Relaxed structures from a DFT study of a single Mo adatom on Ag(110)

They can include metastable forms and reference structures, such as a clean host or a free molecule. Learned potentials proposed many of the starting structures, and made any amorphous part.

A clean slab (Ag84), relaxed in r2SCAN+rVV10 with the first 36 atoms held:
84
Lattice="11.5315 0 0 0 12.231 0 0 0 24.1" pbc="T T F"
Ag 0 0 2
Ag 2.883 0 2
Ag 5.766 0 2
Ag 8.649 0 2
Ag 0 4.077 2
Ag 2.883 4.077 2
Ag 5.766 4.077 2
Ag 8.649 4.077 2
Ag 0 8.154 2
Ag 2.883 8.154 2
Ag 5.766 8.154 2
Ag 8.649 8.154 2
Ag 1.441 2.038 3.441
Ag 4.324 2.038 3.441
Ag 7.207 2.038 3.441
Ag 10.09 2.038 3.441
Ag 1.441 6.115 3.441
Ag 4.324 6.115 3.441
Ag 7.207 6.115 3.441
Ag 10.09 6.115 3.441
Ag 1.441 10.193 3.441
Ag 4.324 10.193 3.441
Ag 7.207 10.193 3.441
Ag 10.09 10.193 3.441
Ag 0 0 4.883
Ag 2.883 0 4.883
Ag 5.766 0 4.883
Ag 8.649 0 4.883
Ag 0 4.077 4.883
Ag 2.883 4.077 4.883
Ag 5.766 4.077 4.883
Ag 8.649 4.077 4.883
Ag 0 8.154 4.883
Ag 2.883 8.154 4.883
Ag 5.766 8.154 4.883
Ag 8.649 8.154 4.883
Ag 1.441 2.038 6.333
Ag 4.324 2.038 6.333
Ag 7.207 2.038 6.333
Ag 10.09 2.038 6.333
Ag 1.441 6.115 6.333
Ag 4.324 6.115 6.333
Ag 7.207 6.115 6.333
Ag 10.09 6.115 6.333
Ag 1.441 10.193 6.333
Ag 4.324 10.193 6.333
Ag 7.207 10.193 6.333
Ag 10.09 10.193 6.333
Ag 0 0 7.758
Ag 2.883 0 7.758
Ag 5.766 0 7.758
Ag 8.649 0 7.758
Ag 0 4.077 7.758
Ag 2.883 4.077 7.758
Ag 5.766 4.077 7.758
Ag 8.649 4.077 7.758
Ag 0 8.154 7.758
Ag 2.883 8.154 7.758
Ag 5.766 8.154 7.758
Ag 8.649 8.154 7.758
Ag 1.441 2.038 9.258
Ag 4.324 2.038 9.258
Ag 7.207 2.038 9.258
Ag 10.09 2.038 9.258
Ag 1.441 6.115 9.258
Ag 4.324 6.115 9.258
Ag 7.207 6.115 9.258
Ag 10.09 6.115 9.258
Ag 1.441 10.193 9.258
Ag 4.324 10.193 9.258
Ag 7.207 10.193 9.258
Ag 10.09 10.193 9.258
Ag 0 0 10.579
Ag 2.883 0 10.579
Ag 5.766 0 10.579
Ag 8.649 0 10.579
Ag 0 4.077 10.579
Ag 2.883 4.077 10.579
Ag 5.766 4.077 10.579
Ag 8.649 4.077 10.579
Ag 0 8.154 10.579
Ag 2.883 8.154 10.579
Ag 5.766 8.154 10.579
Ag 8.649 8.154 10.579

A clean slab (Ag84), relaxed in PBEsol with the first 36 atoms held:
84
Lattice="11.467 0 0 0 12.1626 0 0 0 23.9653" pbc="T T F"
Ag 0 0 1.989
Ag 2.867 0 1.989
Ag 5.734 0 1.989
Ag 8.6 0 1.989
Ag 0 4.054 1.989
Ag 2.867 4.054 1.989
Ag 5.734 4.054 1.989
Ag 8.6 4.054 1.989
Ag 0 8.108 1.989
Ag 2.867 8.108 1.989
Ag 5.734 8.108 1.989
Ag 8.6 8.108 1.989
Ag 1.433 2.027 3.422
Ag 4.3 2.027 3.422
Ag 7.167 2.027 3.422
Ag 10.034 2.027 3.422
Ag 1.433 6.081 3.422
Ag 4.3 6.081 3.422
Ag 7.167 6.081 3.422
Ag 10.034 6.081 3.422
Ag 1.433 10.136 3.422
Ag 4.3 10.136 3.422
Ag 7.167 10.136 3.422
Ag 10.034 10.136 3.422
Ag 0 0 4.856
Ag 2.867 0 4.856
Ag 5.734 0 4.856
Ag 8.6 0 4.856
Ag 0 4.054 4.856
Ag 2.867 4.054 4.856
Ag 5.734 4.054 4.856
Ag 8.6 4.054 4.856
Ag 0 8.108 4.856
Ag 2.867 8.108 4.856
Ag 5.734 8.108 4.856
Ag 8.6 8.108 4.856
Ag 1.433 2.027 6.294
Ag 4.3 2.027 6.294
Ag 7.167 2.027 6.294
Ag 10.034 2.027 6.294
Ag 1.433 6.081 6.294
Ag 4.3 6.081 6.294
Ag 7.167 6.081 6.294
Ag 10.034 6.081 6.294
Ag 1.433 10.136 6.294
Ag 4.3 10.136 6.294
Ag 7.167 10.136 6.294
Ag 10.034 10.136 6.294
Ag 0 0 7.71
Ag 2.867 0 7.71
Ag 5.734 0 7.71
Ag 8.6 0 7.71
Ag 0 4.054 7.71
Ag 2.867 4.054 7.71
Ag 5.734 4.054 7.71
Ag 8.6 4.054 7.71
Ag 0 8.108 7.71
Ag 2.867 8.108 7.71
Ag 5.734 8.108 7.71
Ag 8.6 8.108 7.71
Ag 1.433 2.027 9.198
Ag 4.3 2.027 9.198
Ag 7.167 2.027 9.198
Ag 10.034 2.027 9.198
Ag 1.433 6.081 9.198
Ag 4.3 6.081 9.198
Ag 7.167 6.081 9.198
Ag 10.034 6.081 9.198
Ag 1.433 10.136 9.198
Ag 4.3 10.136 9.198
Ag 7.167 10.136 9.198
Ag 10.034 10.136 9.198
Ag 0 0 10.508
Ag 2.867 0 10.508
Ag 5.734 0 10.508
Ag 8.6 0 10.508
Ag 0 4.054 10.508
Ag 2.867 4.054 10.508
Ag 5.734 4.054 10.508
Ag 8.6 4.054 10.508
Ag 0 8.108 10.508
Ag 2.867 8.108 10.508
Ag 5.734 8.108 10.508
Ag 8.6 8.108 10.508

A clean slab (Ag84), relaxed in RPBE with the first 36 atoms held:
84
Lattice="11.9102 0 0 0 12.6327 0 0 0 24.8914" pbc="T T F"
Ag 0 0 2.066
Ag 2.978 0 2.066
Ag 5.955 0 2.066
Ag 8.933 0 2.066
Ag 0 4.211 2.066
Ag 2.978 4.211 2.066
Ag 5.955 4.211 2.066
Ag 8.933 4.211 2.066
Ag 0 8.422 2.066
Ag 2.978 8.422 2.066
Ag 5.955 8.422 2.066
Ag 8.933 8.422 2.066
Ag 1.489 2.106 3.554
Ag 4.466 2.106 3.554
Ag 7.444 2.106 3.554
Ag 10.421 2.106 3.554
Ag 1.489 6.316 3.554
Ag 4.466 6.316 3.554
Ag 7.444 6.316 3.554
Ag 10.421 6.316 3.554
Ag 1.489 10.527 3.554
Ag 4.466 10.527 3.554
Ag 7.444 10.527 3.554
Ag 10.421 10.527 3.554
Ag 0 0 5.043
Ag 2.978 0 5.043
Ag 5.955 0 5.043
Ag 8.933 0 5.043
Ag 0 4.211 5.043
Ag 2.978 4.211 5.043
Ag 5.955 4.211 5.043
Ag 8.933 4.211 5.043
Ag 0 8.422 5.043
Ag 2.978 8.422 5.043
Ag 5.955 8.422 5.043
Ag 8.933 8.422 5.043
Ag 1.489 2.106 6.539
Ag 4.466 2.106 6.539
Ag 7.444 2.106 6.539
Ag 10.421 2.106 6.539
Ag 1.489 6.316 6.539
Ag 4.466 6.316 6.539
Ag 7.444 6.316 6.539
Ag 10.421 6.316 6.539
Ag 1.489 10.527 6.539
Ag 4.466 10.527 6.539
Ag 7.444 10.527 6.539
Ag 10.421 10.527 6.539
Ag 0 0 8.009
Ag 2.978 0 8.009
Ag 5.955 0 8.009
Ag 8.933 0 8.009
Ag 0 4.211 8.009
Ag 2.978 4.211 8.009
Ag 5.955 4.211 8.009
Ag 8.933 4.211 8.009
Ag 0 8.422 8.009
Ag 2.978 8.422 8.009
Ag 5.955 8.422 8.009
Ag 8.933 8.422 8.009
Ag 1.489 2.106 9.558
Ag 4.466 2.106 9.558
Ag 7.444 2.106 9.558
Ag 10.421 2.106 9.558
Ag 1.489 6.316 9.558
Ag 4.466 6.316 9.558
Ag 7.444 6.316 9.558
Ag 10.421 6.316 9.558
Ag 1.489 10.527 9.558
Ag 4.466 10.527 9.558
Ag 7.444 10.527 9.558
Ag 10.421 10.527 9.558
Ag 0 0 10.922
Ag 2.978 0 10.922
Ag 5.955 0 10.922
Ag 8.933 0 10.922
Ag 0 4.211 10.922
Ag 2.978 4.211 10.922
Ag 5.955 4.211 10.922
Ag 8.933 4.211 10.922
Ag 0 8.422 10.922
Ag 2.978 8.422 10.922
Ag 5.955 8.422 10.922
Ag 8.933 8.422 10.922
